Relaxed crystal structures

Tl2Te3O7 (P-1), relaxed in r2SCAN+rVV10:
{"group": "P-1", "cell": {"a": 6.818, "b": 7.402, "c": 9.77, "alpha": 91.77, "beta": 108.74, "gamma": 113.31}, "sites": [["Tl", "2i", 0.1176, 0.3495, 0.1748], ["Tl", "2i", 0.2919, 0.5299, 0.5689], ["Te", "2i", 0.1237, 0.8524, 0.2279], ["Te", "2i", 0.2708, 0.0144, 0.6606], ["Te", "2i", 0.486, 0.7134, 0.9802], ["O", "2i", 0.047, 0.9672, 0.3693], ["O", "2i", 0.1107, 0.7403, 0.6286], ["O", "2i", 0.1467, 0.6431, 0.319], ["O", "2i", 0.2341, 0.6561, 0.0338], ["O", "2i", 0.325, 0.0285, 0.8697], ["O", "2i", 0.3447, 0.3968, 0.8774], ["O", "2i", 0.4387, 0.0412, 0.3105]]}

TlB3O5 (P212121), relaxed in r2SCAN+rVV10:
{"group": "P2_12_12_1", "cell": {"a": 5.062, "b": 8.197, "c": 10.203}, "sites": [["Tl", "4a", 0.4762, 0.7775, 0.3754], ["B", "4a", 0.1137, 0.1481, 0.3522], ["B", "4a", 0.3155, 0.3862, 0.4578], ["B", "4a", 0.9559, 0.4327, 0.31], ["O", "4a", 0.3348, 0.2288, 0.4168], ["O", "4a", 0.9381, 0.2699, 0.2886], ["O", "4a", 0.1477, 0.495, 0.3925], ["O", "4a", 0.4615, 0.4516, 0.5554], ["O", "4a", 0.7825, 0.5359, 0.2481]]}

Tl2Ti4O9 (C2/m), relaxed in r2SCAN+rVV10:
{"group": "C2/m", "cell": {"a": 18.881, "b": 3.761, "c": 12.048, "beta": 106.46}, "sites": [["Tl", "4i", 0.9185, 0, 0.9112], ["Tl", "4i", 0.985, 0, 0.6757], ["Ti", "4i", 0.3738, 0, 0.137], ["Ti", "4i", 0.3364, 0, 0.3763], ["Ti", "4i", 0.2965, 0, 0.6033], ["Ti", "4i", 0.254, 0, 0.8333], ["O", "4i", 0.4614, 0, 0.1214], ["O", "4i", 0.4125, 0, 0.3171], ["O", "4i", 0.3743, 0, 0.5371], ["O", "4i", 0.3354, 0, 0.7573], ["O", "4i", 0.3152, 0, 0.9734], ["O", "4i", 0.2679, 0, 0.2008], ["O", "4i", 0.231, 0, 0.4222], ["O", "4i", 0.1935, 0, 0.6417], ["O", "4i", 0.1535, 0, 0.8559]]}

Co2TeO6 (P-31m), relaxed in r2SCAN+rVV10:
{"group": "P-31m", "cell": {"a": 5.004, "c": 4.485}, "sites": [["Te", "1a", 0, 0, 0], ["Co", "2c", "1/3", "2/3", 0], ["O", "6k", 0.3408, 0, 0.2159]]}

Rh2TeO6 (P-31m), relaxed in r2SCAN+rVV10:
{"group": "P-31m", "cell": {"a": 5.31, "c": 4.344}, "sites": [["Te", "1a", 0, 0, 0], ["Rh", "2c", "1/3", "2/3", 0], ["O", "6k", 0.3299, 0, 0.2266]]}

Co2O2(TeO3) (C2/c), relaxed in r2SCAN+rVV10:
{"group": "C2/c", "cell": {"a": 4.816, "b": 14.052, "c": 11.427, "beta": 111.79}, "sites": [["Te", "8f", 0.1634, 0.1257, 0.4413], ["Co", "4e", 0, 0.3286, 0.25], ["Co", "4e", 0, 0.526, 0.25], ["Co", "4e", 0, 0.7288, 0.25], ["Co", "4e", 0, 0.9253, 0.25], ["O", "8f", 0.4304, 0.1267, 0.3511], ["O", "8f", 0.415, 0.3263, 0.34], ["O", "8f", 0.414, 0.5212, 0.3547], ["O", "8f", 0.4176, 0.7325, 0.3549], ["O", "8f", 0.413, 0.9286, 0.34]]}

PdTeO4 (P2/m), relaxed in r2SCAN+rVV10:
{"group": "P2/m", "cell": {"a": 6.183, "b": 3.005, "c": 5.048, "beta": 123.65}, "sites": [["Te", "1a", 0, 0, 0], ["Pd", "1e", 0.5, 0.5, 0], ["O", "2m", 0.7565, 0, 0.1261], ["O", "2n", 0.183, 0.5, 0.2957]]}

TeO3 (R-3), relaxed in r2SCAN+rVV10:
{"group": "R-3", "cell": {"a": 5.157, "c": 14.313}, "sites": [["Te", "6c", 0, 0, 0.3328], ["O", "18f", 0.3767, -0.0006, 0.0754]]}

Na2TeO4 (Pbcn), relaxed in r2SCAN+rVV10:
{"group": "Pbcn", "cell": {"a": 5.696, "b": 12.097, "c": 5.199}, "sites": [["Te", "4c", 0, 0.0721, 0.25], ["Na", "4c", 0, 0.3579, 0.25], ["Na", "4c", 0, 0.7757, 0.25], ["O", "8d", 0.1805, 0.0507, 0.9282], ["O", "8d", 0.2034, 0.1749, 0.3892]]}

Pt2TeO6 (P31m), relaxed in r2SCAN:
{"group": "P31m", "cell": {"a": 5.555, "c": 4.238}, "sites": [["Te", "1a", 0, 0, 0.044], ["Pt", "2b", "1/3", "2/3", -0.0835], ["O", "3c", 0.3944, 0, 0.1483], ["O", "3c", 0.7099, 0, 0.7359]]}

Ni2TeO6 (P312), relaxed in r2SCAN:
{"group": "P312", "cell": {"a": 5.082, "c": 4.844}, "sites": [["Te", "1a", 0, 0, 0], ["Ni", "1c", "1/3", "2/3", 0], ["Ni", "1e", "2/3", "1/3", 0], ["O", "6l", 0.3421, 0.0213, 0.2032]]}

MgTeO3 (R-3), relaxed in r2SCAN+rVV10:
{"group": "R-3", "cell": {"a": 5.111, "c": 19.367}, "sites": [["Te", "6c", 0, 0, 0.102], ["Mg", "6c", 0, 0, 0.3336], ["O", "18f", 0.3285, 0.0004, 0.0595]]}

MgTeO3 (R-3), relaxed in r2SCAN:
{"group": "R-3", "cell": {"a": 5.122, "c": 20.437}, "sites": [["Te", "6c", 0, 0, 0.0968], ["Mg", "6c", 0, 0, 0.3334], ["O", "18f", 0.3277, 0.0002, 0.0565]]}

NiTeO3 (R-3), relaxed in r2SCAN+rVV10:
{"group": "R-3", "cell": {"a": 5.027, "c": 19.396}, "sites": [["Te", "6c", 0, 0, 0.1024], ["Ni", "6c", 0, 0, 0.3335], ["O", "18f", 0.3364, 0.0001, 0.0599]]}

ZnTeO3 (R-3), relaxed in r2SCAN+rVV10:
{"group": "R-3", "cell": {"a": 5.117, "c": 19.364}, "sites": [["Te", "6c", 0, 0, 0.1034], ["Zn", "6c", 0, 0, 0.3337], ["O", "18f", 0.3296, 0.0005, 0.0607]]}

MgTeO3 (Pbca), relaxed in r2SCAN+rVV10:
{"group": "Pbca", "cell": {"a": 7.349, "b": 6.194, "c": 12.51}, "sites": [["Mg", "8c", 0.1091, 0.1219, 0.4119], ["Te", "8c", 0.0618, 0.0876, 0.1442], ["O", "8c", 0.0325, 0.3434, 0.065], ["O", "8c", 0.8439, 0.9614, 0.0919], ["O", "8c", 0.9738, 0.1904, 0.2744]]}

MgTeO3 (P-31c), relaxed in r2SCAN+rVV10:
{"group": "P-31c", "cell": {"a": 5.111, "c": 12.914}, "sites": [["Te", "4f", "1/3", "2/3", 0.403], ["Mg", "2a", 0, 0, 0.25], ["Mg", "2d", "2/3", "1/3", 0.25], ["O", "12i", 0.6616, 0.6666, 0.3392]]}
